Relaxed point defects in LiAlSi2As4 (Pmn21)

Each is one defect in a periodic cell, named by the atoms that it adds and removes. Nearby atoms may have rearranged, and its site needn't be the most stable one. Unless it was free, the lattice is the bulk crystal's, which may come from another functional.

One As vacancy (Al6As23Li6Si12, charge +3), loosely relaxed in r2SCAN:
47
Lattice="0 6.9363 -6.4899 7.7128 0 -6.4899 -7.7128 -6.9363 -6.4899" pbc="T T T"
Al -0.057 -1.945 -16.172
Si 2.767 2.884 -16.088
As -0.004 -1.259 -13.863
As 2.02 2.457 -13.943
As -3.915 -1.126 -13.732
Li 0.071 1.134 -13.199
Si -1.991 -2.364 -13.072
Si 2 -2.378 -13.081
Al -3.839 1.244 -13.01
Al 3.923 1.26 -12.953
Si 5.778 4.509 -13.038
Li 0.006 -5.76 -12.662
As 1.527 -2.62 -10.772
As -1.884 -2.23 -10.683
As 5.579 4.449 -10.657
As -5.688 -2.477 -10.647
As 0.117 1.154 -10.624
As 1.936 4.588 -10.573
As -3.897 -5.692 -10.543
As 3.835 1.139 -10.488
As -3.68 1.215 -10.544
Li 3.625 -1.25 -9.78
Si -1.758 2.343 -9.765
Si 1.964 2.401 -9.77
Si -5.877 -4.636 -9.693
Li -3.916 -1.104 -9.671
Si 5.744 2.293 -9.7
Li 3.829 5.845 -9.691
Si -2.494 -4.132 -9.637
Al 0.019 -1.086 -9.613
As -1.921 -4.503 -7.455
As -1.804 2.328 -7.386
As 1.859 2.353 -7.412
As -5.856 -4.596 -7.316
As 3.855 -1.139 -7.261
As 5.853 2.358 -7.314
As 0.022 -1.196 -7.191
As -3.797 -1.124 -7.217
As -0.015 5.766 -7.157
Si 1.965 -2.343 -6.452
Al 3.835 1.254 -6.548
Si 1.912 4.508 -6.54
Si -1.891 -2.359 -6.44
Li 0.052 1.123 -6.414
As -2.004 -2.4 -4.059
As -0.051 1.106 -3.978
Al -0.043 -1.231 -3.165

One As vacancy (Al6As23Li6Si12, charge -3), loosely relaxed in r2SCAN:
47
Lattice="0 6.9363 -6.4899 7.7128 0 -6.4899 -7.7128 -6.9363 -6.4899" pbc="T T T"
As 0.119 1.132 -16.949
Al 0.01 -1.221 -16.211
Si 2.058 2.313 -15.973
As -1.709 2.198 -13.812
As -3.859 -1.209 -13.706
As 0.013 -1.246 -13.738
Al 2.946 1.93 -13.434
Si 2.025 -2.359 -13.003
Li 0.403 1.116 -12.993
Al -3.781 1.193 -13.004
Si 5.752 4.588 -13.028
Li 0.04 -5.816 -12.949
Si -1.907 -2.406 -12.925
Si 2.103 4.338 -12.927
As 3.786 1.382 -10.741
As 2.036 -2.505 -10.622
As -5.713 -2.377 -10.585
As -3.798 1.179 -10.561
As 5.776 4.584 -10.63
As -3.81 -5.687 -10.506
As -1.913 -2.391 -10.532
As 1.974 4.621 -10.546
As 0.047 1.152 -10.429
Li 3.836 -1.003 -9.837
Si 5.707 2.397 -9.762
Si -5.787 -4.564 -9.736
Si -1.824 -4.604 -9.703
Al 0.135 -1.293 -9.729
Si -1.93 2.386 -9.745
Si 1.949 2.429 -9.686
Li 3.892 5.831 -9.696
Li -3.823 -1.127 -9.576
As -5.753 -4.571 -7.368
As -2.309 2.404 -7.38
As 0.114 -1.446 -7.263
As 1.785 2.322 -7.294
As 5.816 2.374 -7.347
As -0.005 5.684 -7.299
As 3.865 -1.088 -7.239
As -3.859 -0.967 -7.085
Si -1.932 -2.469 -6.591
Li -0.295 1.012 -6.571
Al 3.84 1.256 -6.483
Si 1.92 4.517 -6.477
As -1.97 -2.407 -4.176
As -0.031 1.167 -4.005
Al -0.028 -1.23 -3.297

One As vacancy (Al6As23Li6Si12, charge +1), relaxed in r2SCAN:
47
Lattice="0 6.9363 -6.4899 7.7128 0 -6.4899 -7.7128 -6.9363 -6.4899" pbc="T T T"
As -0.044 1.115 -16.789
Al 0.006 -1.35 -16.226
As 0.015 -1.174 -13.763
As -3.863 -1.186 -13.74
Si 1.995 -2.309 -13.084
Al -3.826 1.207 -13.052
Li 0.352 1.372 -13.079
Si -1.925 -2.382 -12.987
Si 5.824 4.556 -13.007
Li 0.059 -5.772 -12.884
Al 3.61 1.622 -12.899
Si 2.083 4.167 -12.895
As 1.99 -2.34 -10.694
As -5.715 -2.389 -10.614
As -1.956 -2.345 -10.609
As 5.731 4.542 -10.62
As -3.863 -5.7 -10.494
As -3.85 1.192 -10.54
As 0.008 1.158 -10.49
As 3.817 1.243 -10.461
As 1.972 4.527 -10.538
Si 1.866 -4.579 -10.3
Si -5.819 -4.558 -9.757
Si -1.935 2.433 -9.775
Si -1.994 -4.485 -9.715
Al 0.022 -1.241 -9.731
Li -3.867 -1.135 -9.689
Li 3.848 -1.127 -9.662
Si 5.777 2.384 -9.712
Li 3.864 5.823 -9.727
Si 1.892 2.39 -9.623
As -5.784 -4.516 -7.381
As -1.992 2.381 -7.385
As -1.834 -4.543 -7.331
As 0.196 -1.443 -7.267
As 1.796 2.307 -7.266
As 5.804 2.349 -7.325
As 0.03 5.731 -7.257
As 3.833 -1.255 -7.197
As -3.878 -0.949 -7.231
Si -1.92 -2.312 -6.518
Li -0.137 0.957 -6.494
Al 3.81 1.184 -6.473
Si 1.931 4.515 -6.491
As -1.987 -2.339 -4.139
As -0.029 1.145 -3.999
Al 0.001 -1.231 -3.256

One As vacancy (Al6As23Li6Si12, charge -1), loosely relaxed in r2SCAN:
47
Lattice="0 6.9363 -6.4899 7.7128 0 -6.4899 -7.7128 -6.9363 -6.4899" pbc="T T T"
As 0.097 1.067 -16.869
Al 0.036 -1.303 -16.19
Si 2.072 2.174 -15.954
As 0.099 -1.341 -13.712
As -3.824 -1.213 -13.712
Al 3.108 2.339 -13.44
Si 5.777 4.651 -13.052
Si -1.895 -2.44 -12.979
Li 0.262 1.094 -13.008
Al -3.784 1.154 -12.979
Li -0.038 -5.797 -12.875
Si 2.035 -2.549 -12.929
As 3.707 1.384 -10.841
As 5.761 4.613 -10.663
As -5.686 -2.395 -10.585
As -1.886 -2.439 -10.587
As -3.824 -5.702 -10.527
As 2.075 -2.597 -10.515
As -3.757 1.108 -10.521
As 0.062 1.142 -10.456
As 1.964 4.685 -10.485
Li 3.832 -0.995 -9.888
Si 5.684 2.422 -9.877
Si -1.905 2.378 -9.777
Si -5.795 -4.58 -9.74
Si -1.858 -4.611 -9.7
Al 0.134 -1.329 -9.749
Si 1.923 2.464 -9.706
Li 3.915 5.852 -9.682
Li -3.776 -1.211 -9.55
As 5.783 2.348 -7.456
As -5.786 -4.702 -7.36
As -2.192 2.456 -7.399
As -1.772 -4.657 -7.323
As 0.078 -1.36 -7.277
As 3.835 -1.057 -7.29
As 1.768 2.352 -7.321
As 0.021 5.751 -7.277
As -3.878 -1.153 -7.034
Li -0.263 1.05 -6.567
Si -1.935 -2.431 -6.531
Al 3.812 1.285 -6.505
Si 1.934 4.535 -6.478
Si 2.044 -2.414 -6.343
As -1.953 -2.4 -4.144
As -0.052 1.185 -4.056
Al -0.045 -1.172 -3.258

One As vacancy (Al6As23Li6Si12, charge +2, atomic moments summing to 0.4 μB), loosely relaxed in r2SCAN:
47
Lattice="0 6.9363 -6.4899 7.7128 0 -6.4899 -7.7128 -6.9363 -6.4899" pbc="T T T"
Al -0.031 -1.937 -16.181
Si 2.978 3.06 -16
As 1.945 2.474 -13.963
As -0.009 -1.281 -13.866
As -3.904 -1.088 -13.65
Li 0.054 1.105 -13.188
Si -1.995 -2.384 -13.072
Si 2.006 -2.389 -13.096
Al -3.806 1.317 -12.953
Al 3.854 1.281 -12.99
Si 5.773 4.524 -13.048
Li -0.017 -5.662 -12.573
As -1.47 -2.655 -10.775
As 1.512 -2.685 -10.786
As 5.602 4.45 -10.66
As -5.654 -2.492 -10.635
As 0.113 1.175 -10.623
As 1.936 4.621 -10.557
As -3.948 -5.75 -10.523
As -3.716 1.197 -10.491
As 3.793 1.155 -10.522
Li -3.654 -1.254 -9.769
Li 3.622 -1.246 -9.791
Si -1.782 2.334 -9.795
Si 1.951 2.429 -9.768
Si -5.911 -4.695 -9.735
Si 5.698 2.283 -9.721
Al 0.06 -1.069 -9.641
Li 3.865 5.821 -9.614
Si -2.859 -3.941 -9.528
As -1.883 -4.495 -7.472
As -1.85 2.348 -7.409
As 1.852 2.383 -7.409
As -5.854 -4.605 -7.345
As -3.801 -1.104 -7.255
As 5.81 2.348 -7.35
As 0.006 -1.189 -7.207
As 3.837 -1.134 -7.248
As -0.021 5.806 -7.146
Al 3.806 1.255 -6.518
Si 1.908 4.533 -6.527
Si -1.916 -2.368 -6.45
Si 1.945 -2.347 -6.438
Li 0.022 1.141 -6.442
As -1.987 -2.395 -4.077
As -0.115 1.103 -4.002
Al -0.054 -1.21 -3.161

One As vacancy (Al6As23Li6Si12, charge -2, atomic moments summing to 0.4 μB), loosely relaxed in r2SCAN:
47
Lattice="0 6.9363 -6.4899 7.7128 0 -6.4899 -7.7128 -6.9363 -6.4899" pbc="T T T"
As 0.098 1.102 -16.914
Al 0.024 -1.262 -16.204
Si 2.053 2.267 -15.976
As -1.724 2.231 -13.81
As 0.082 -1.301 -13.729
As -3.827 -1.22 -13.707
Al 2.977 2.17 -13.437
Si 2.049 -2.484 -12.975
Si -1.879 -2.424 -12.952
Li 0.368 1.11 -12.996
Al -3.773 1.163 -12.995
Si 5.75 4.611 -13.035
Li -0.009 -5.824 -12.91
As 3.747 1.401 -10.79
As 2.052 -2.54 -10.582
As -5.699 -2.39 -10.584
As -1.898 -2.414 -10.563
As 5.767 4.593 -10.642
As -3.813 -5.694 -10.52
As -3.791 1.155 -10.546
As 1.969 4.663 -10.511
As 0.043 1.156 -10.44
Li 3.831 -0.988 -9.86
Si 5.696 2.405 -9.812
Si -5.786 -4.575 -9.733
Si -1.842 -4.603 -9.701
Al 0.129 -1.303 -9.741
Si -1.931 2.38 -9.749
Si 1.932 2.452 -9.697
Li 3.908 5.844 -9.688
Li -3.796 -1.167 -9.59
As -5.774 -4.667 -7.359
As -2.286 2.423 -7.382
As 5.805 2.361 -7.396
As 0.089 -1.381 -7.266
As 3.843 -1.061 -7.263
As 1.775 2.338 -7.307
As -0.001 5.706 -7.284
As -3.824 -1.14 -7.094
Li -0.293 1.051 -6.564
Si -1.917 -2.468 -6.545
Al 3.827 1.278 -6.495
Si 1.929 4.525 -6.477
Si 2.069 -2.479 -6.385
As -1.963 -2.404 -4.149
As -0.038 1.178 -4.03
Al -0.037 -1.196 -3.273

One Li vacancy (Al6As24Li5Si12, charge -1), relaxed in r2SCAN:
47
Lattice="0 6.9363 -6.4899 7.7128 0 -6.4899 -7.7128 -6.9363 -6.4899" pbc="T T T"
As -0.01 1.182 -17.121
Al -0.001 -1.181 -16.271
Si 1.87 2.39 -16.24
As -0.004 -1.247 -13.781
As 1.873 2.365 -13.843
As -3.868 -1.157 -13.725
Si -1.929 -2.439 -13.014
Si 1.931 -2.446 -13.014
Li -0.016 1.095 -12.955
Al -3.934 1.244 -13.001
Al 3.852 1.235 -12.979
Si 5.817 4.555 -12.991
As -5.753 -2.38 -10.611
As -1.978 -2.371 -10.625
As 1.981 -2.371 -10.626
As 1.968 4.576 -10.597
As 5.753 4.553 -10.606
As -3.855 -5.67 -10.506
As 0 1.158 -10.474
As -3.876 1.259 -10.516
As 3.864 1.257 -10.502
Al -0.001 -1.243 -9.768
Si -5.806 -4.538 -9.688
Si -1.899 -4.548 -9.744
Li -3.871 -1.103 -9.729
Li 3.849 -1.103 -9.708
Si -1.935 2.397 -9.737
Si 1.921 2.404 -9.724
Si 5.803 2.394 -9.684
Li 3.866 5.841 -9.722
As -1.929 -4.584 -7.351
As -1.881 2.363 -7.356
As -6.009 -4.655 -7.301
As -0.005 -1.264 -7.288
As 6.002 2.284 -7.299
As 1.924 2.361 -7.345
As -3.863 -1.157 -7.24
As 3.867 -1.145 -7.218
As 0.001 5.81 -7.211
Si -1.94 -2.402 -6.495
Si 1.947 -2.392 -6.488
Li 0.027 1.09 -6.481
Al 3.931 1.261 -6.495
Si 1.913 4.556 -6.508
As -1.957 -2.365 -4.111
As -0.001 1.151 -4.003
Al 0.002 -1.215 -3.198

One Al vacancy (Al5As24Li6Si12, charge -3), loosely relaxed in r2SCAN:
47
Lattice="0 6.9363 -6.4899 7.7128 0 -6.4899 -7.7128 -6.9363 -6.4899" pbc="T T T"
As 0.009 1.12 -16.942
Si 1.955 2.447 -16.272
Al 0.026 -1.227 -16.177
As 1.868 2.366 -13.861
As 0.007 -1.304 -13.722
As -3.847 -1.148 -13.698
Al -3.825 1.245 -12.954
Al 3.839 1.233 -13.007
Si 5.746 4.557 -12.992
Li 0.01 -5.831 -12.934
Si -1.933 -2.459 -12.875
Si 1.993 -2.439 -12.884
Li 0.012 1.075 -12.843
As -1.673 -2.365 -10.58
As 1.702 -2.364 -10.59
As -5.703 -2.349 -10.581
As 2.001 4.64 -10.605
As 5.775 4.566 -10.602
As -3.861 -5.715 -10.512
As -3.782 1.247 -10.476
As 3.784 1.291 -10.515
As -0.011 1.105 -10.333
Si -1.927 -4.487 -9.769
Li -3.678 -1.175 -9.763
Li 3.661 -1.125 -9.776
Si 5.757 2.38 -9.756
Si -1.837 2.462 -9.782
Si 1.801 2.462 -9.776
Si -5.789 -4.546 -9.743
Li 3.889 5.831 -9.681
As -0.003 -1.323 -7.503
As -5.809 -4.588 -7.363
As -1.868 -4.566 -7.358
As 5.81 2.338 -7.376
As -1.9 2.391 -7.369
As 1.864 2.394 -7.364
As 3.807 -1.151 -7.25
As -0.008 5.695 -7.282
As -3.831 -1.163 -7.248
Li -0.006 0.992 -6.569
Si 1.834 -2.364 -6.503
Si -1.84 -2.349 -6.495
Al 3.825 1.233 -6.503
Si 1.952 4.555 -6.479
As -2.045 -2.277 -4.109
As -0.008 1.17 -4.029
Al -0.02 -1.222 -3.29

One Al vacancy (Al5As24Li6Si12, charge -2, atomic moments summing to 0.5 μB), loosely relaxed in r2SCAN:
47
Lattice="0 6.9363 -6.4899 7.7128 0 -6.4899 -7.7128 -6.9363 -6.4899" pbc="T T T"
As 0.023 1.084 -16.948
Al 0.065 -1.266 -16.207
Si 1.907 2.41 -16.229
As 0.014 -1.292 -13.753
As 1.854 2.363 -13.833
As -3.825 -1.156 -13.667
Al -3.826 1.244 -12.952
Al 3.832 1.233 -12.999
Si 5.744 4.555 -12.991
Li 0.008 -5.84 -12.94
Si -1.897 -2.47 -12.932
Si 1.954 -2.456 -12.946
Li 0.015 1.068 -12.821
As -1.48 -2.4 -10.597
As 1.494 -2.389 -10.617
As -5.625 -2.349 -10.577
As 5.787 4.571 -10.603
As 1.978 4.666 -10.593
As -3.817 -5.685 -10.525
As -3.81 1.308 -10.479
As 3.769 1.3 -10.515
As -0.033 1.142 -10.33
Si -5.771 -4.549 -9.753
Li -3.554 -1.122 -9.767
Li 3.529 -1.103 -9.766
Si 5.76 2.377 -9.776
Si -1.854 2.497 -9.764
Si 1.795 2.483 -9.772
Si -1.868 -4.541 -9.726
Li 3.899 5.845 -9.67
As -0.015 -1.331 -7.488
As -5.812 -4.614 -7.379
As 5.823 2.326 -7.399
As -1.908 2.389 -7.363
As 1.868 2.391 -7.365
As -1.858 -4.579 -7.324
As -0.009 5.692 -7.274
As -3.844 -1.179 -7.232
As 3.803 -1.15 -7.248
Li -0.008 0.993 -6.59
Si -1.851 -2.356 -6.475
Si 1.834 -2.358 -6.489
Al 3.834 1.235 -6.52
Si 1.957 4.544 -6.477
As -2.107 -2.246 -4.092
As 0.001 1.177 -4.049
Al -0.052 -1.202 -3.28

One Si vacancy (Al6As24Li6Si11, charge -4), relaxed in r2SCAN:
47
Lattice="0 6.9363 -6.4899 7.7128 0 -6.4899 -7.7128 -6.9363 -6.4899" pbc="T T T"
As -0.186 1.071 -17.005
Al -0.174 -1.174 -16.264
As 1.95 2.421 -14.019
As -0.018 -1.23 -13.793
As -3.844 -1.129 -13.711
Li 0.146 1.174 -12.964
Al 3.78 1.313 -12.994
Si 5.773 4.509 -13
Li 0.067 -5.819 -12.926
Si -1.907 -2.373 -12.941
Si 1.949 -2.305 -12.871
Al -3.771 1.291 -12.874
As 1.91 -2.681 -10.628
As -1.976 -2.37 -10.565
As -5.826 -2.298 -10.574
As 5.696 4.444 -10.616
As 2.014 4.59 -10.553
As -3.931 -5.612 -10.47
As 3.851 1.151 -10.486
As -3.912 1.462 -10.497
As 0.064 1.153 -10.45
Si -1.911 -4.599 -9.751
Al 0.152 -1.3 -9.841
Li 3.678 -1.248 -9.755
Li -3.866 -0.935 -9.808
Si -1.944 2.354 -9.834
Si -5.851 -4.481 -9.695
Si 5.757 2.3 -9.713
Si 1.956 2.387 -9.726
Li 3.904 5.88 -9.718
As -1.843 -4.546 -7.366
As -1.88 2.351 -7.402
As -5.76 -4.492 -7.334
As 0.06 -1.271 -7.307
As -3.84 -1.079 -7.279
As 1.934 2.358 -7.326
As 5.86 2.369 -7.328
As 0.017 5.678 -7.263
As 3.849 -1.155 -7.205
Si 1.945 -2.533 -6.459
Si -1.922 -2.345 -6.525
Li 0.013 1.082 -6.483
Si 1.966 4.547 -6.467
Al 3.909 1.214 -6.436
As -1.953 -2.335 -4.128
As -0.011 1.145 -3.976
Al 0.017 -1.244 -3.252

One Si vacancy (Al6As24Li6Si11, charge -2, atomic moments summing to 1 μB), loosely relaxed in r2SCAN:
47
Lattice="0 6.9363 -6.4899 7.7128 0 -6.4899 -7.7128 -6.9363 -6.4899" pbc="T T T"
As -0.11 1.139 -16.986
Al -0.111 -1.158 -16.265
As 2.027 2.451 -14.135
As -0.019 -1.242 -13.789
As -3.858 -1.113 -13.679
Si 1.944 -2.364 -12.975
Li 0.18 1.145 -13.009
Al 3.768 1.266 -12.957
Si 5.769 4.519 -12.985
Li 0.032 -5.83 -12.927
Si -1.924 -2.384 -12.947
Al -3.819 1.301 -12.885
As 2.055 -2.59 -10.671
As -1.977 -2.376 -10.569
As -5.797 -2.316 -10.578
As 5.707 4.498 -10.604
As 1.998 4.562 -10.555
As -3.923 -5.647 -10.478
As 0.043 1.121 -10.483
As 3.833 1.186 -10.474
As -4.011 1.529 -10.458
Al 0.13 -1.353 -9.811
Li -3.879 -0.942 -9.788
Si -1.94 2.362 -9.791
Si -1.92 -4.595 -9.747
Si -5.849 -4.504 -9.73
Li 3.807 -1.187 -9.703
Si 5.758 2.343 -9.713
Si 1.917 2.378 -9.707
Li 3.874 5.863 -9.691
As -1.841 -4.573 -7.352
As -5.796 -4.543 -7.37
As -1.903 2.348 -7.374
As 0.06 -1.28 -7.301
As -3.836 -1.111 -7.263
As 1.893 2.367 -7.321
As 5.837 2.369 -7.334
As 0 5.681 -7.264
As 3.845 -1.152 -7.2
Si 1.964 -2.5 -6.454
Si -1.911 -2.377 -6.513
Li -0.005 1.066 -6.476
Si 1.946 4.554 -6.463
Al 3.874 1.231 -6.449
As -1.933 -2.36 -4.122
As -0.03 1.147 -3.989
Al 0.019 -1.233 -3.245

One Si vacancy (Al6As24Li6Si11, charge -3, atomic moments summing to 0.5 μB), loosely relaxed in r2SCAN:
47
Lattice="0 6.9363 -6.4899 7.7128 0 -6.4899 -7.7128 -6.9363 -6.4899" pbc="T T T"
As -0.113 1.155 -17.019
Al -0.097 -1.142 -16.265
As 1.936 2.434 -14.05
As -0.025 -1.231 -13.787
As -3.852 -1.132 -13.725
Li 0.051 -5.827 -12.956
Si -1.929 -2.375 -12.954
Li 0.146 1.168 -12.968
Al 3.759 1.326 -13.001
Si 5.761 4.511 -13.006
Si 1.923 -2.364 -12.933
Al -3.764 1.265 -12.877
As 1.974 -2.641 -10.625
As -1.983 -2.356 -10.573
As -5.788 -2.313 -10.58
As 5.726 4.504 -10.618
As 1.99 4.58 -10.55
As -3.917 -5.632 -10.479
As 0.074 1.125 -10.461
As 3.857 1.207 -10.497
As -3.923 1.452 -10.495
Si -1.912 -4.574 -9.757
Al 0.12 -1.309 -9.8
Li -3.869 -0.945 -9.771
Si -1.937 2.321 -9.815
Si -5.844 -4.499 -9.709
Li 3.752 -1.197 -9.716
Si 1.942 2.386 -9.715
Si 5.771 2.35 -9.715
Li 3.881 5.863 -9.723
As -1.846 -4.559 -7.376
As -1.883 2.34 -7.389
As -5.761 -4.548 -7.35
As 0.041 -1.272 -7.281
As 1.918 2.36 -7.324
As 5.852 2.373 -7.333
As 0.005 5.673 -7.259
As 3.827 -1.158 -7.192
As -3.863 -1.096 -7.234
Si -1.933 -2.37 -6.513
Li 0.011 1.082 -6.475
Si 1.963 4.547 -6.471
Si 1.924 -2.54 -6.447
Al 3.894 1.22 -6.45
As -1.952 -2.378 -4.119
As -0.019 1.15 -3.981
Al 0.001 -1.242 -3.243

One Si vacancy (Al6As24Li6Si11, charge -1, atomic moments summing to 0.5 μB), relaxed in r2SCAN:
47
Lattice="0 6.9363 -6.4899 7.7128 0 -6.4899 -7.7128 -6.9363 -6.4899" pbc="T T T"
As -0.088 1.113 -16.931
Al -0.086 -1.191 -16.232
As 2.031 2.484 -14.111
As 0.019 -1.253 -13.744
As -3.836 -1.089 -13.613
Si 2.019 -2.406 -13.072
Li 0.178 1.143 -12.987
Si 5.764 4.537 -12.968
Li 0.005 -5.83 -12.884
Si -1.899 -2.405 -12.938
Al 3.736 1.249 -12.924
Al -3.888 1.348 -12.927
As 2.315 -2.654 -10.749
As -1.925 -2.418 -10.563
As -5.77 -2.309 -10.582
As 5.712 4.49 -10.587
As -3.929 -5.677 -10.483
As -0.008 1.054 -10.475
As 3.786 1.18 -10.454
As -4.332 1.862 -10.511
As 2.019 4.548 -10.511
Li -3.832 -0.889 -9.873
Si -5.858 -4.513 -9.786
Al 0.206 -1.515 -9.783
Si -2.008 2.393 -9.801
Si -1.93 -4.63 -9.73
Li 3.923 -1.16 -9.669
Si 5.746 2.331 -9.714
Si 1.857 2.36 -9.691
Li 3.893 5.856 -9.636
As -5.856 -4.567 -7.437
As -1.964 2.371 -7.385
As -1.855 -4.583 -7.332
As 0.093 -1.294 -7.304
As -3.805 -1.089 -7.329
As 1.865 2.374 -7.309
As 5.818 2.358 -7.339
As -0.007 5.696 -7.255
As 3.839 -1.15 -7.187
Si -1.891 -2.373 -6.537
Li -0.054 1.063 -6.516
Si 1.94 4.566 -6.463
Si 1.979 -2.481 -6.4
Al 3.851 1.234 -6.449
As -1.883 -2.353 -4.148
As -0.051 1.134 -4.025
Al 0.047 -1.222 -3.232

One interstitial As atom (Al6As25Li6Si12, charge +1), relaxed in r2SCAN:
49
Lattice="0 6.9363 -6.4899 7.7128 0 -6.4899 -7.7128 -6.9363 -6.4899" pbc="T T T"
As -0.894 0.674 -17.365
Al -0.054 -1.33 -16.215
As 1.901 2.4 -14.048
As 0.025 -1.238 -13.755
As -3.849 -1.172 -13.67
Li -0.044 -5.985 -13.403
Al 3.865 1.276 -13.077
Si -1.91 -2.393 -12.958
Li 0.083 1.124 -13.014
Si 5.801 4.517 -12.957
Si 2.051 -2.199 -12.924
Al -3.713 1.18 -12.902
As 0.487 -4.353 -11.432
As -5.764 -2.379 -10.565
As -1.917 -2.397 -10.583
As 2.246 -1.895 -10.56
As 3.789 1.258 -10.593
As 2.008 4.548 -10.634
As 5.693 4.522 -10.585
As 0.037 1.158 -10.519
As -3.716 1.314 -10.469
As -4.141 -5.673 -10.402
Si 2.282 -4.152 -9.871
Li -3.855 -1.074 -9.779
Si -2.191 -4.595 -9.74
Si -6.042 -4.522 -9.656
Al 0.053 -1.186 -9.706
Si -1.788 2.405 -9.718
Si 1.91 2.39 -9.734
Si 5.639 2.381 -9.738
Li 3.84 5.839 -9.674
Li 4.218 -0.888 -9.587
As -1.837 -4.584 -7.406
As 1.926 2.296 -7.351
As 5.777 2.383 -7.372
As -3.762 -1.106 -7.319
As -1.822 2.352 -7.338
As 0.059 5.548 -7.307
As 0.04 -1.22 -7.246
As 3.894 -1.147 -7.184
As -5.693 -4.5 -7.132
Si -1.887 -2.399 -6.529
Si 1.969 -2.419 -6.523
Si 1.972 4.453 -6.47
Li 0.051 1.102 -6.367
Al 3.875 1.199 -6.388
As -1.943 -2.405 -4.158
As -0.147 1.125 -3.881
Al 0.023 -1.304 -3.284

One interstitial As atom (Al6As25Li6Si12, charge +3), loosely relaxed in r2SCAN:
49
Lattice="0 6.9363 -6.4899 7.7128 0 -6.4899 -7.7128 -6.9363 -6.4899" pbc="T T T"
As -0.011 1.269 -16.895
Al 0.005 -1.325 -16.346
Si 2.011 2.472 -16.135
As -0.009 -1.307 -13.862
As 1.891 2.356 -13.782
As -4.019 -1.056 -13.732
Li 0.009 -6.111 -13.215
Si -2.116 -2.196 -12.976
Si 2.123 -2.17 -12.97
Li -0.016 1.059 -12.975
Si 5.768 4.457 -12.96
Al 3.911 1.288 -12.925
Al -3.844 1.223 -12.828
As -0.004 -3.841 -12.303
As -5.691 -2.394 -10.608
As -1.972 -2.291 -10.583
As 1.975 -2.296 -10.591
As 1.98 4.563 -10.569
As 5.704 4.557 -10.595
As 0.012 1.185 -10.487
As 3.859 1.24 -10.457
As -3.9 -5.711 -10.39
As -3.837 1.241 -10.409
Si -5.859 -4.541 -9.723
Si -2.035 -4.464 -9.655
Li -3.906 -1.081 -9.653
Al 0.008 -1.133 -9.664
Si -1.889 2.396 -9.681
Si 1.927 2.396 -9.705
Si 5.777 2.406 -9.712
Li 3.845 5.811 -9.687
Li 3.883 -1.063 -9.641
As -1.927 -4.54 -7.293
As -5.698 -4.407 -7.291
As -1.806 2.303 -7.31
As 1.957 2.303 -7.33
As 5.644 2.487 -7.281
As -0.016 5.496 -7.286
As 0.035 -1.22 -7.207
As 3.871 -1.212 -7.195
As -3.704 -1.041 -7.223
Si 1.919 4.46 -6.475
Si -1.87 -2.369 -6.429
Si 1.941 -2.405 -6.446
Al 3.814 1.092 -6.35
Li 0.077 1.099 -6.323
As -2.014 -2.382 -4.074
As -0.034 1.127 -3.837
Al -0.019 -1.307 -3.24

One interstitial As atom (Al6As25Li6Si12, charge -1), loosely relaxed in r2SCAN:
49
Lattice="0 6.9363 -6.4899 7.7128 0 -6.4899 -7.7128 -6.9363 -6.4899" pbc="T T T"
As 0.016 1.117 -16.848
Al -0.006 -1.255 -16.097
Si 1.914 2.415 -16.122
As 2.58 -0.719 -13.983
As -0.324 -1.331 -13.66
As 1.957 2.477 -13.741
As -3.988 -1.16 -13.599
Si 1.605 -2.51 -12.952
Si 5.821 4.692 -12.973
Si -2.162 -2.474 -12.889
Li 0.183 0.989 -12.925
Al -3.877 1.259 -12.885
Al 3.889 1.275 -12.91
Li -0.07 -5.795 -12.824
As -5.773 -2.403 -10.56
As 1.94 -2.398 -10.633
As 5.745 4.6 -10.591
As -3.887 -5.734 -10.461
As -2.017 -2.435 -10.51
As 3.835 1.217 -10.478
As 2.015 4.583 -10.544
As -0.024 1.145 -10.435
As -3.861 1.27 -10.433
Li 3.838 -1.148 -9.757
Si -5.842 -4.578 -9.7
Al -0.011 -1.247 -9.698
Li -3.897 -1.104 -9.686
Si -1.923 2.416 -9.661
Si 1.901 2.397 -9.696
Si 5.751 2.412 -9.729
Si -1.937 -4.601 -9.649
Li 3.876 5.812 -9.579
As -2.675 -0.687 -7.472
As -5.885 -4.669 -7.326
As -1.828 -4.689 -7.272
As 5.746 2.343 -7.33
As 1.777 2.355 -7.307
As -1.922 2.539 -7.292
As 0.014 5.807 -7.261
As 0.24 -1.266 -7.239
As 3.925 -1.063 -7.24
Si -1.623 -2.486 -6.462
Li -0.159 1.059 -6.484
Al 3.779 1.263 -6.451
Si 2.132 -2.317 -6.431
Si 1.826 4.531 -6.447
As -1.94 -2.382 -4.135
As -0.046 1.156 -4.002
Al 0.005 -1.214 -3.25

One interstitial As atom (Al6As25Li6Si12, charge -3), loosely relaxed in r2SCAN:
49
Lattice="0 6.9363 -6.4899 7.7128 0 -6.4899 -7.7128 -6.9363 -6.4899" pbc="T T T"
As 1.348 0.439 -17.249
Al -0.329 -0.904 -16.171
As 1.836 2.42 -13.929
As -0.018 -1.189 -13.769
As -3.966 -1.113 -13.684
Al 3.85 1.271 -13.154
Si 1.936 -2.356 -13.053
Si -1.969 -2.269 -12.966
Si 5.788 4.585 -13.012
Li 0.027 1.14 -12.929
Li -0.055 -5.777 -12.746
Al -3.975 1.184 -12.738
As -0.557 -4.226 -10.666
As 2.108 -2.176 -10.693
As 2.004 4.643 -10.658
As 5.668 4.58 -10.652
As -3.971 -5.687 -10.56
As -6.016 -2.461 -10.559
As -2.043 -2.17 -10.622
As 3.897 1.305 -10.634
As 0.157 1.268 -10.495
As -3.648 1.401 -10.343
Al 0.025 -1.13 -9.89
Li -4.166 -0.962 -9.918
Si 1.851 -4.402 -9.836
Li 3.988 -0.995 -9.763
Si 5.788 2.428 -9.774
Si -1.72 2.513 -9.787
Si 2.019 2.468 -9.779
Si -5.835 -4.593 -9.713
Li 3.841 5.897 -9.682
Si -1.877 -5.666 -9.4
As -0.029 -1.248 -7.399
As -3.867 -1.13 -7.398
As -1.844 2.432 -7.395
As 1.899 2.39 -7.399
As 5.84 2.436 -7.371
As -5.87 -4.576 -7.323
As 3.867 -1.107 -7.299
As -0.019 5.742 -7.317
As -2.001 -4.723 -7.223
Si -1.958 -2.439 -6.649
Si 1.927 -2.35 -6.561
Li 0.013 1.088 -6.487
Al 3.871 1.278 -6.497
Si 1.877 4.533 -6.418
As -1.916 -2.307 -4.242
As -0.031 1.15 -3.988
Al -0.001 -1.203 -3.304
